Relaxed structures from a DFT study of CoCp(CO)2 adsorbed on hydroxylated bixbyite Y2O3(111), with 3.1 bridging OH per nm²

They can include metastable forms and reference structures, such as a clean host or a free molecule. Learned potentials proposed many of the starting structures, and made any amorphous part.

A slab (C7CoH17O80Y48), relaxed in r2SCAN+rVV10 with the first 49 atoms held:
153
Lattice="14.9658 0 0 -7.4829 12.9608 0 0 0 32" pbc="T T F"
H -1.825 3.313 5.002
H 5.525 9.718 5.001
H -3.696 12.884 5
H 0.259 6.599 5.153
H -1.896 9.438 5.152
H 1.629 9.884 5.155
O -1.912 3.443 5.949
O 5.454 9.578 5.948
O -3.539 12.895 5.947
O 0.044 6.606 6.089
O -1.782 9.615 6.089
O 1.737 9.692 6.09
O 3.625 6.319 6.573
O -3.821 6.657 6.573
O 0.195 12.936 6.573
O 10.947 0.073 6.771
O 9.253 3.142 6.771
O 2.075 3.438 6.77
O 5.58 3.372 6.772
O 7.615 6.438 6.772
O 9.425 9.44 6.77
Y -1.958 5.545 7.085
Y 3.656 8.487 7.086
Y -1.699 11.879 7.085
Y 3.739 2.058 7.239
Y 7.326 2.067 7.162
Y 11.31 2.204 7.24
Y 9.509 5.306 7.162
Y 5.612 5.577 7.162
Y 7.397 8.688 7.24
Y 1.765 5.472 7.426
Y -0.001 8.637 7.362
Y -3.624 8.691 7.426
Y 1.857 11.748 7.427
Y 0.221 2.395 7.503
Y -5.519 11.567 7.505
Y 5.295 11.95 7.504
O 1.839 0.818 7.775
O 13.335 1.179 7.775
O 7.274 10.954 7.776
O 5.481 0.798 8.087
O 11.531 4.343 8.086
O -0.264 4.528 8.118
O 5.435 7.81 8.087
O 3.69 10.464 8.118
O -3.429 10.92 8.118
O -1.657 7.545 8.301
O 1.773 7.75 8.301
O -0.12 10.617 8.302
O 7.571 2.32 9.306
O 5.719 5.244 9.311
O 9.173 5.411 9.313
O 11.025 1.916 9.465
O 3.646 2.447 9.472
O 7.789 8.581 9.49
O 2.045 5.153 9.644
O 1.979 12.144 9.643
O 0.233 2.148 9.731
O -4.043 8.612 9.655
O -5.728 11.686 9.735
O 5.494 12.076 9.73
Y 2.096 0.952 10.086
Y 13.095 1.338 10.097
Y 7.25 10.664 10.105
Y 5.621 1.358 10.183
Y 10.996 4.187 10.183
Y 5.849 7.422 10.191
Y 0.002 4.335 10.334
Y -3.719 10.782 10.323
Y 3.721 10.795 10.33
Y 7.495 4.33 10.37
Y 9.136 1.218 10.455
Y 3.978 4.449 10.485
Y 1.871 7.281 10.538
Y 9.364 7.295 10.538
Y 0.209 10.925 10.54
Y -2.121 7.668 10.559
O -0.239 6.495 10.929
O 1.948 9.519 10.92
O -1.743 9.888 10.933
O 4.03 0.042 11.008
O 12.939 3.454 10.989
O 5.482 9.462 11.004
O 7.175 0.064 11.208
O 11.303 6.161 11.172
O 3.956 6.693 11.178
O 5.799 3.234 11.393
O 9.279 3.37 11.381
O 7.409 6.349 11.416
O 13.175 0.843 12.331
O 1.644 1.09 12.343
O 7.615 10.997 12.332
O 0.301 4.118 12.533
O -4.02 10.714 12.516
O 3.737 11.114 12.545
O 9.556 0.81 12.553
O 3.46 4.267 12.583
O 9.551 7.842 12.678
O 1.667 7.435 12.809
O -1.941 7.804 12.877
O 0.167 10.682 12.882
Y -3.994 12.943 13.143
Y -1.733 3.122 13.189
Y -0.216 6.26 13.207
Y 2.145 9.607 13.156
Y 5.602 9.848 13.21
Y -1.967 9.953 13.217
Y 14.94 -0.001 13.289
Y 3.658 6.418 13.425
Y 0.21 12.935 13.394
Y 9.362 3.03 13.535
Y 5.458 3.326 13.539
Y 11.217 6.423 13.483
Y 11.336 0.135 13.576
Y 1.96 3.113 13.596
Y 7.646 6.578 13.573
Y 9.156 9.773 13.552
O -2.042 5.126 13.803
O 7.354 2.15 13.918
O 9.342 5.196 13.889
O 5.724 5.488 13.919
O 3.999 8.564 13.872
O 3.824 1.936 14.074
O 11.361 2.299 14.067
O 7.275 8.693 14.069
O -1.963 12.227 14.06
O -5.746 12.034 14.532
O -0.042 2.024 14.553
O 5.737 11.895 14.557
O 1.998 5.173 14.705
O 2.023 12.1 14.735
O -3.919 9.597 14.93
H -2.03 12.128 15.018
O -0.044 7.467 15.331
H -0.269 2.047 15.487
O -3.584 7.495 15.545
H 5.849 11.69 15.489
H -5.548 12.091 15.47
H 1.742 5.451 15.588
C -3.235 8.704 15.583
H 1.935 11.894 15.669
C -0.743 8.323 15.768
Co -1.743 9.419 16.496
H -3.17 11.962 16.713
H -0.469 12.027 16.846
C -2.53 11.261 17.229
C -1.118 11.293 17.303
C -2.98 10.141 18.001
H -4.007 9.837 18.129
C -0.697 10.21 18.133
H 0.326 9.956 18.365
C -1.85 9.513 18.584
H -1.864 8.644 19.223

A slab (C7CoH17O80Y48), relaxed in r2SCAN+rVV10 with the first 49 atoms held:
153
Lattice="14.9658 0 0 -7.4829 12.9608 0 0 0 32" pbc="T T F"
H -1.825 3.313 5.002
H 5.525 9.718 5.001
H -3.696 12.884 5
H 0.259 6.599 5.153
H -1.896 9.438 5.152
H 1.629 9.884 5.155
O -1.912 3.443 5.949
O 5.454 9.578 5.948
O -3.539 12.895 5.947
O 0.044 6.606 6.089
O -1.782 9.615 6.089
O 1.737 9.692 6.09
O 3.625 6.319 6.573
O -3.821 6.657 6.573
O 0.195 12.936 6.573
O 10.947 0.073 6.771
O 9.253 3.142 6.771
O 2.075 3.438 6.77
O 5.58 3.372 6.772
O 7.615 6.438 6.772
O 9.425 9.44 6.77
Y -1.958 5.545 7.085
Y 3.656 8.487 7.086
Y -1.699 11.879 7.085
Y 3.739 2.058 7.239
Y 7.326 2.067 7.162
Y 11.31 2.204 7.24
Y 9.509 5.306 7.162
Y 5.612 5.577 7.162
Y 7.397 8.688 7.24
Y 1.765 5.472 7.426
Y -0.001 8.637 7.362
Y -3.624 8.691 7.426
Y 1.857 11.748 7.427
Y 0.221 2.395 7.503
Y -5.519 11.567 7.505
Y 5.295 11.95 7.504
O 1.839 0.818 7.775
O 13.335 1.179 7.775
O 7.274 10.954 7.776
O 5.481 0.798 8.087
O 11.531 4.343 8.086
O -0.264 4.528 8.118
O 5.435 7.81 8.087
O 3.69 10.464 8.118
O -3.429 10.92 8.118
O -1.657 7.545 8.301
O 1.773 7.75 8.301
O -0.12 10.617 8.302
O 7.57 2.308 9.309
O 5.701 5.243 9.305
O 9.171 5.391 9.303
O 11.023 1.926 9.475
O 3.639 2.438 9.481
O 7.78 8.579 9.473
O 2.044 5.159 9.64
O -4.039 8.609 9.645
O 1.983 12.156 9.644
O 0.232 2.143 9.735
O -5.725 11.678 9.738
O 5.503 12.082 9.732
Y 2.1 0.942 10.102
Y 13.091 1.342 10.109
Y 7.25 10.661 10.109
Y 5.614 1.336 10.203
Y 10.993 4.186 10.186
Y 5.837 7.421 10.187
Y 0.008 4.322 10.323
Y -3.73 10.785 10.343
Y 3.728 10.796 10.325
Y 7.483 4.319 10.351
Y 9.129 1.221 10.486
Y 3.967 4.448 10.481
Y 1.871 7.307 10.543
Y 9.343 7.293 10.482
Y -2.107 7.658 10.515
Y 0.216 10.949 10.543
O -0.219 6.479 10.912
O 1.959 9.534 10.925
O -1.746 9.871 10.915
O 4.016 0.02 11.041
O 12.932 3.47 11.006
O 5.49 9.457 10.999
O 7.191 0.082 11.232
O 11.307 6.179 11.179
O 3.94 6.709 11.182
O 5.784 3.235 11.378
O 9.274 3.392 11.391
O 7.39 6.328 11.388
O 13.168 0.869 12.345
O 7.625 10.978 12.332
O 1.631 1.091 12.36
O 0.277 4.12 12.529
O 3.786 11.139 12.515
O 9.567 0.839 12.592
O 3.429 4.302 12.579
O 9.483 7.843 12.573
O -3.978 10.675 12.585
O -1.846 7.767 12.811
O 0.165 10.704 12.825
O 1.633 7.475 12.855
Y -1.761 3.158 13.218
Y -0.195 6.235 13.161
Y 2.167 9.686 13.183
Y 5.623 9.85 13.205
Y -1.932 9.878 13.157
Y -4.043 12.925 13.23
Y 7.447 12.945 13.296
Y 3.647 6.444 13.418
Y -3.748 6.567 13.424
Y 9.373 3.075 13.544
Y 5.463 3.336 13.516
Y 7.639 6.576 13.539
Y 0.257 12.917 13.465
Y 11.355 0.134 13.584
Y 1.949 3.109 13.578
Y 9.182 9.722 13.579
O 7.373 2.194 13.919
O -2.066 5.194 13.865
O 9.389 5.27 13.92
O 5.708 5.501 13.909
O 4.006 8.579 13.858
O 3.825 1.973 14.027
O -1.924 12.213 13.996
O 11.357 2.311 14.108
O 7.285 8.672 14.08
O -0.055 2.041 14.549
O -5.846 11.952 14.536
O 2.139 11.859 14.622
O 5.737 11.888 14.556
O 1.87 5.218 14.692
O -3.896 8.681 14.662
C -2.187 12.24 15.325
O -0.645 9.447 15.382
H -5.402 12.088 15.381
H -0.262 2.03 15.487
H 5.872 11.679 15.484
H 1.759 11.768 15.505
H 1.77 5.367 15.636
H -3.639 8.749 15.586
O -3.383 12.381 15.628
C -0.607 10.514 15.911
H 8.698 1.189 16.406
H 6.09 1.818 16.503
Co -0.769 12.05 16.526
C 7.951 0.708 17.02
C 6.577 1.063 17.101
C 0.678 12.597 17.933
C 5.95 0.244 18.097
H 1.61 12.079 18.101
H 4.904 0.263 18.355
C -0.557 12.324 18.602
H -0.716 11.552 19.338

A slab (C7CoH17O80Y48), relaxed in r2SCAN+rVV10 with the first 49 atoms held:
153
Lattice="14.9658 0 0 -7.4829 12.9608 0 0 0 32" pbc="T T F"
H -1.825 3.313 5.002
H 5.525 9.718 5.001
H -3.696 12.884 5
H 0.259 6.599 5.153
H -1.896 9.438 5.152
H 1.629 9.884 5.155
O -1.912 3.443 5.949
O 5.454 9.578 5.948
O -3.539 12.895 5.947
O 0.044 6.606 6.089
O -1.782 9.615 6.089
O 1.737 9.692 6.09
O 3.625 6.319 6.573
O -3.821 6.657 6.573
O 0.195 12.936 6.573
O 10.947 0.073 6.771
O 9.253 3.142 6.771
O 2.075 3.438 6.77
O 5.58 3.372 6.772
O 7.615 6.438 6.772
O 9.425 9.44 6.77
Y -1.958 5.545 7.085
Y 3.656 8.487 7.086
Y -1.699 11.879 7.085
Y 3.739 2.058 7.239
Y 7.326 2.067 7.162
Y 11.31 2.204 7.24
Y 9.509 5.306 7.162
Y 5.612 5.577 7.162
Y 7.397 8.688 7.24
Y 1.765 5.472 7.426
Y -0.001 8.637 7.362
Y -3.624 8.691 7.426
Y 1.857 11.748 7.427
Y 0.221 2.395 7.503
Y -5.519 11.567 7.505
Y 5.295 11.95 7.504
O 1.839 0.818 7.775
O 13.335 1.179 7.775
O 7.274 10.954 7.776
O 5.481 0.798 8.087
O 11.531 4.343 8.086
O -0.264 4.528 8.118
O 5.435 7.81 8.087
O 3.69 10.464 8.118
O -3.429 10.92 8.118
O -1.657 7.545 8.301
O 1.773 7.75 8.301
O -0.12 10.617 8.302
O 7.57 2.315 9.301
O 5.71 5.246 9.303
O 9.175 5.398 9.303
O 11.029 1.929 9.473
O 3.643 2.439 9.469
O 7.774 8.588 9.483
O 2.055 5.157 9.639
O -4.041 8.609 9.638
O 1.998 12.142 9.649
O 0.234 2.154 9.734
O -5.747 11.682 9.741
O 5.492 12.07 9.743
Y 2.101 0.947 10.11
Y 13.096 1.348 10.11
Y 7.245 10.664 10.115
Y 5.62 1.334 10.187
Y 10.997 4.191 10.186
Y 5.844 7.425 10.197
Y 0.01 4.333 10.338
Y -3.743 10.79 10.322
Y 7.489 4.314 10.352
Y 3.725 10.787 10.35
Y 9.132 1.216 10.474
Y 3.985 4.427 10.455
Y 1.884 7.284 10.53
Y 9.35 7.295 10.481
Y -2.101 7.686 10.533
Y 0.206 10.946 10.523
O -0.214 6.504 10.912
O 1.941 9.52 10.906
O -1.76 9.914 10.915
O 4.024 0.018 11.001
O 12.941 3.479 11.001
O 5.488 9.454 11.062
O 7.187 0.062 11.18
O 11.314 6.189 11.176
O 3.966 6.685 11.205
O 5.79 3.224 11.382
O 9.275 3.396 11.384
O 7.396 6.327 11.381
O 13.188 0.872 12.326
O 1.655 1.114 12.343
O 7.594 10.984 12.377
O 3.433 4.242 12.549
O -4.059 10.655 12.526
O 9.543 0.838 12.555
O 0.287 4.148 12.551
O 9.487 7.838 12.58
O 3.742 11.03 12.618
O 1.714 7.434 12.812
O -1.861 7.808 12.821
O 0.178 10.645 12.854
Y 2.051 9.646 13.147
Y -1.752 3.168 13.207
Y -0.224 6.285 13.185
Y -1.995 10.007 13.165
Y -3.864 12.899 13.212
Y 0.003 0.034 13.294
Y 5.724 9.965 13.27
Y 3.626 6.265 13.398
Y -3.738 6.576 13.412
Y 0.09 12.925 13.438
Y 9.367 3.05 13.535
Y 5.466 3.299 13.536
Y 7.648 6.557 13.524
Y 11.304 0.152 13.581
Y 1.95 3.059 13.584
Y 9.198 9.717 13.58
O -2.071 5.202 13.849
O 7.354 2.197 13.91
O 9.393 5.261 13.912
O 5.699 5.481 13.898
O -1.948 12.145 13.866
O 7.285 8.653 14.042
O 3.825 1.956 14.086
O 11.363 2.32 14.073
O 3.953 8.475 14.142
O -5.684 11.983 14.548
O 5.796 12.062 14.535
O -0.038 2.052 14.556
O 2.048 5.112 14.728
O -3.888 8.738 14.687
O 1.963 12.207 14.709
O 0.2 7.584 15.3
C 3.871 9.114 15.332
H 5.659 11.609 15.376
H -0.293 2.017 15.482
H 1.956 11.619 15.473
H -5.592 12.171 15.486
H 1.885 5.384 15.634
C 1.177 8.175 15.621
H -3.71 8.737 15.631
O 4.872 9.824 15.596
Co 2.343 9.067 16.434
H 0.836 11.342 17.414
H 3.528 11.468 17.377
C 1.521 10.558 17.699
C 2.93 10.63 17.698
C 1.16 9.249 18.14
H 0.154 8.867 18.219
H 4.489 9.117 18.234
C 3.444 9.373 18.164
C 2.351 8.531 18.463
H 2.404 7.519 18.83

A slab (C7CoH17O80Y48), relaxed in r2SCAN+rVV10 with the first 49 atoms held:
153
Lattice="14.9658 0 0 -7.4829 12.9608 0 0 0 32" pbc="T T F"
H -1.825 3.313 5.002
H 5.525 9.718 5.001
H -3.696 12.884 5
H 0.259 6.599 5.153
H -1.896 9.438 5.152
H 1.629 9.884 5.155
O -1.912 3.443 5.949
O 5.454 9.578 5.948
O -3.539 12.895 5.947
O 0.044 6.606 6.089
O -1.782 9.615 6.089
O 1.737 9.692 6.09
O 3.625 6.319 6.573
O -3.821 6.657 6.573
O 0.195 12.936 6.573
O 10.947 0.073 6.771
O 9.253 3.142 6.771
O 2.075 3.438 6.77
O 5.58 3.372 6.772
O 7.615 6.438 6.772
O 9.425 9.44 6.77
Y -1.958 5.545 7.085
Y 3.656 8.487 7.086
Y -1.699 11.879 7.085
Y 3.739 2.058 7.239
Y 7.326 2.067 7.162
Y 11.31 2.204 7.24
Y 9.509 5.306 7.162
Y 5.612 5.577 7.162
Y 7.397 8.688 7.24
Y 1.765 5.472 7.426
Y -0.001 8.637 7.362
Y -3.624 8.691 7.426
Y 1.857 11.748 7.427
Y 0.221 2.395 7.503
Y -5.519 11.567 7.505
Y 5.295 11.95 7.504
O 1.839 0.818 7.775
O 13.335 1.179 7.775
O 7.274 10.954 7.776
O 5.481 0.798 8.087
O 11.531 4.343 8.086
O -0.264 4.528 8.118
O 5.435 7.81 8.087
O 3.69 10.464 8.118
O -3.429 10.92 8.118
O -1.657 7.545 8.301
O 1.773 7.75 8.301
O -0.12 10.617 8.302
O 7.569 2.317 9.303
O 5.699 5.246 9.309
O 9.175 5.397 9.306
O 11.024 1.928 9.473
O 3.641 2.446 9.474
O 7.777 8.585 9.481
O 2.055 5.16 9.643
O -4.035 8.606 9.641
O 1.994 12.149 9.645
O 0.231 2.149 9.731
O -5.741 11.683 9.736
O 5.494 12.074 9.738
Y 2.102 0.948 10.109
Y 13.093 1.346 10.108
Y 7.25 10.666 10.103
Y 5.614 1.342 10.186
Y 10.993 4.19 10.186
Y 5.835 7.426 10.203
Y 0.005 4.329 10.325
Y -3.742 10.787 10.323
Y 3.724 10.793 10.343
Y 7.484 4.317 10.351
Y 9.129 1.218 10.482
Y 3.978 4.439 10.484
Y 1.893 7.293 10.542
Y 9.353 7.296 10.482
Y -2.089 7.681 10.543
Y 0.203 10.952 10.515
O -0.204 6.492 10.925
O 1.94 9.531 10.914
O -1.762 9.905 10.913
O 4.024 0.02 11.006
O 12.931 3.473 10.998
O 5.494 9.467 11.042
O 7.183 0.074 11.179
O 11.324 6.189 11.183
O 3.961 6.686 11.231
O 5.786 3.228 11.389
O 9.271 3.392 11.388
O 7.395 6.329 11.38
O 13.179 0.864 12.331
O 1.654 1.117 12.344
O 7.613 10.996 12.361
O 0.273 4.109 12.516
O -4.052 10.655 12.53
O 9.536 0.822 12.573
O 3.429 4.25 12.589
O 9.493 7.835 12.581
O 3.752 11.062 12.585
O 1.706 7.459 12.823
O 0.168 10.67 12.81
O -1.824 7.803 12.854
Y -1.762 3.161 13.205
Y -0.176 6.238 13.183
Y 2.038 9.689 13.155
Y -1.984 10.006 13.162
Y 5.733 9.994 13.232
Y -3.866 12.9 13.217
Y 0.006 0.035 13.295
Y -3.724 6.575 13.419
Y 0.081 12.917 13.424
Y 9.361 3.052 13.539
Y 5.462 3.298 13.54
Y 3.577 6.274 13.464
Y 7.641 6.556 13.52
Y 11.313 0.143 13.579
Y 1.925 3.054 13.584
Y 9.201 9.713 13.58
O 7.354 2.188 13.919
O -2.054 5.197 13.858
O 9.394 5.262 13.91
O 5.699 5.471 13.917
O -1.95 12.147 13.865
O 4.056 8.514 13.996
O 7.278 8.658 14.034
O 3.809 1.963 14.105
O 11.353 2.311 14.08
O -5.687 11.983 14.549
O 5.794 12.045 14.536
O -0.053 2.043 14.555
O 1.731 5.171 14.624
O -3.897 8.727 14.692
O 1.984 11.988 14.662
C 4.194 8.743 15.324
O 0.99 8.779 15.368
H 5.686 11.595 15.381
H -0.304 2.029 15.483
H 1.839 5.545 15.508
H -5.592 12.169 15.487
H -3.717 8.739 15.636
O 4.906 9.714 15.626
H 1.918 11.733 15.587
C 1.901 8.224 15.9
H 4.444 4.963 16.326
Co 3.316 7.614 16.525
H 6.053 7.083 16.672
C 4.253 5.797 16.982
C 5.126 6.903 17.195
C 3.127 5.988 17.829
H 2.267 5.338 17.901
C 4.564 7.749 18.204
C 3.325 7.189 18.583
H 4.989 8.673 18.56
H 2.629 7.604 19.294

A slab (H12O78Y48), relaxed in r2SCAN+rVV10 with the first 49 atoms held:
138
Lattice="14.9658 0 0 -7.4829 12.9608 0 0 0 28" pbc="T T F"
H -1.825 3.313 5.002
H 5.525 9.718 5.001
H -3.696 12.884 5
H 0.259 6.599 5.153
H -1.896 9.438 5.152
H 1.629 9.884 5.155
O -1.912 3.443 5.949
O 5.454 9.578 5.948
O -3.539 12.895 5.947
O 0.044 6.606 6.089
O -1.782 9.615 6.089
O 1.737 9.692 6.09
O 3.625 6.319 6.573
O -3.821 6.657 6.573
O 0.195 12.936 6.573
O 10.947 0.073 6.771
O 9.253 3.142 6.771
O 2.075 3.438 6.77
O 5.58 3.372 6.772
O 7.615 6.438 6.772
O 9.425 9.44 6.77
Y -1.958 5.545 7.085
Y 3.656 8.487 7.086
Y -1.699 11.879 7.085
Y 3.739 2.058 7.239
Y 7.326 2.067 7.162
Y 11.31 2.204 7.24
Y 9.509 5.306 7.162
Y 5.612 5.577 7.162
Y 7.397 8.688 7.24
Y 1.765 5.472 7.426
Y -0.001 8.637 7.362
Y -3.624 8.691 7.426
Y 1.857 11.748 7.427
Y 0.221 2.395 7.503
Y -5.519 11.567 7.505
Y 5.295 11.95 7.504
O 1.839 0.818 7.775
O 13.335 1.179 7.775
O 7.274 10.954 7.776
O 5.481 0.798 8.087
O 11.531 4.343 8.086
O -0.264 4.528 8.118
O 5.435 7.81 8.087
O 3.69 10.464 8.118
O -3.429 10.92 8.118
O -1.657 7.545 8.301
O 1.773 7.75 8.301
O -0.12 10.617 8.302
O 7.574 2.305 9.31
O 5.702 5.235 9.306
O 9.173 5.387 9.306
O 11.027 1.927 9.479
O 3.645 2.447 9.474
O 7.777 8.58 9.475
O 2.056 5.152 9.639
O -4.039 8.614 9.64
O 0.231 2.14 9.73
O -5.729 11.689 9.731
O 1.97 12.144 9.654
O 5.495 12.081 9.737
Y 2.096 0.948 10.081
Y 13.092 1.342 10.113
Y 7.254 10.662 10.127
Y 5.623 1.354 10.182
Y 11 4.208 10.199
Y 5.843 7.422 10.188
Y 0.013 4.316 10.319
Y -3.733 10.778 10.318
Y 3.727 10.801 10.333
Y 7.488 4.323 10.36
Y 9.141 1.22 10.472
Y 3.977 4.444 10.491
Y 1.881 7.291 10.533
Y 9.349 7.292 10.483
Y -2.091 7.667 10.525
Y 0.186 10.919 10.57
O -0.197 6.469 10.892
O 1.945 9.527 10.93
O -1.776 9.887 10.945
O 4.029 0.043 10.997
O 12.939 3.474 11.007
O 5.485 9.455 11.014
O 7.171 0.061 11.23
O 11.324 6.205 11.18
O 3.947 6.696 11.191
O 5.793 3.227 11.398
O 9.278 3.391 11.399
O 7.378 6.32 11.387
O 7.6 11.007 12.338
O 13.183 0.872 12.351
O 1.657 1.099 12.351
O 0.295 4.101 12.524
O -4.036 10.76 12.525
O 3.764 11.136 12.541
O 9.551 0.82 12.574
O 3.449 4.273 12.599
O 9.437 7.814 12.56
O -1.755 7.77 12.793
O 1.657 7.46 12.856
O 0.15 10.675 12.933
Y -0.183 6.224 13.142
Y -3.992 12.951 13.129
Y -1.76 3.18 13.22
Y 2.171 9.651 13.155
Y 5.667 9.85 13.225
Y -2.11 9.857 13.251
Y 7.467 12.939 13.29
Y 3.67 6.439 13.426
Y 0.212 12.927 13.404
Y 5.462 3.335 13.542
Y 7.656 6.588 13.542
Y -3.716 6.686 13.48
Y 11.349 0.153 13.572
Y 1.953 3.098 13.59
Y 9.369 3.096 13.556
Y 9.334 9.657 13.667
O 7.36 2.167 13.943
O -2.04 5.212 13.878
O 9.391 5.279 13.944
O 5.714 5.491 13.925
O 4.019 8.577 13.873
O 3.833 1.935 14.103
O 11.352 2.326 14.086
O 7.32 8.685 14.118
O -1.983 12.19 14.167
O -3.752 8.772 14.427
O -0.043 2.042 14.563
O 5.744 11.908 14.573
O -5.692 12.014 14.556
O 1.894 5.207 14.705
O 2.052 12.058 14.732
H -2.115 12.559 15.048
H -0.276 2.052 15.496
H 5.853 11.697 15.504
H -5.574 12.22 15.487
H 1.784 5.348 15.649
H 1.985 11.908 15.678
